Relaxed crystal structures

Tm2InTe (Cmcm), relaxed in r2SCAN:
{"group": "Cmcm", "cell": {"a": 4.409, "b": 23.3, "c": 4.254}, "sites": [["Tm", "4c", 0, 0.0636, 0.25], ["Tm", "4c", 0, 0.3266, 0.25], ["In", "4c", 0, 0.4567, 0.25], ["Te", "4c", 0, 0.1935, 0.25]]}

Tm2InTe (R-3m), relaxed in r2SCAN:
{"group": "R-3m", "cell": {"a": 4.101, "c": 23.232}, "sites": [["In", "3a", 0, 0, 0], ["Te", "3b", 0, 0, 0.5], ["Tm", "6c", 0, 0, 0.2501]]}

Ca2ZnAs2 (Ibam), relaxed in r2SCAN:
{"group": "Ibam", "cell": {"a": 6.381, "b": 12.181, "c": 6.083}, "sites": [["Ca", "8j", 0.1912, 0.3609, 0], ["Zn", "4a", 0, 0, 0.25], ["As", "8j", 0.2237, 0.1176, 0]]}

Ba2MgAs2 (Ibam), relaxed in r2SCAN:
{"group": "Ibam", "cell": {"a": 7.174, "b": 13.465, "c": 6.65}, "sites": [["Ba", "8j", 0.1771, 0.3572, 0], ["Mg", "4a", 0, 0, 0.25], ["As", "8j", 0.2107, 0.1091, 0]]}

Sc7Ru2Te2 (Imm2), relaxed in r2SCAN:
{"group": "Imm2", "cell": {"a": 3.771, "b": 14.809, "c": 8.67}, "sites": [["Sc", "2a", 0, 0, 0], ["Sc", "4d", 0, 0.1361, 0.4115], ["Sc", "4d", 0, 0.3164, 0.6275], ["Sc", "4d", 0, 0.3468, 0.2557], ["Ru", "4d", 0, 0.2367, 0.9377], ["Te", "2a", 0, 0, 0.6628], ["Te", "2b", 0, 0.5, 0.7611]]}
